Relaxed surfaces of Sr4Ti4N7 (P-42m)

Miller indices refer to the conventional cell with roughly a = 5.5 Å, c = 7.8 Å. A slab's termination, or an adsorbate's site, needn't be the most stable one. Unless it was free, the lattice is the bulk crystal's, which may come from another functional.

A (001) slab (14 N, 8 Sr and 8 Ti atoms, net moment 1.8 μB), relaxed in r2SCAN:
30
Lattice="5.4723 0 0 0 5.4723 0 0 0 28.5173" pbc="T T F"
Sr 4.106 1.366 7.62
Sr 1.366 4.106 7.62
N 1.37 1.37 7.868
N 4.102 4.102 7.868
Ti 1.403 1.403 9.679
Ti 4.069 4.069 9.679
N 2.736 0 10.372
N 0 2.736 10.372
N 2.736 2.736 10.371
Ti 4.059 1.413 11.041
Ti 1.413 4.059 11.041
N 4.106 1.367 12.872
N 1.367 4.106 12.872
Sr 1.368 1.368 13.021
Sr 4.104 4.104 13.021
Sr 4.104 1.368 15.496
Sr 1.368 4.104 15.496
N 1.367 1.367 15.645
N 4.106 4.106 15.645
Ti 1.413 1.413 17.477
Ti 4.059 4.059 17.477
N 2.736 0 18.146
N 0 2.736 18.146
N 2.736 2.736 18.146
Ti 4.069 1.403 18.838
Ti 1.403 4.069 18.838
N 4.102 1.37 20.649
N 1.37 4.102 20.649
Sr 1.366 1.366 20.897
Sr 4.106 4.106 20.897
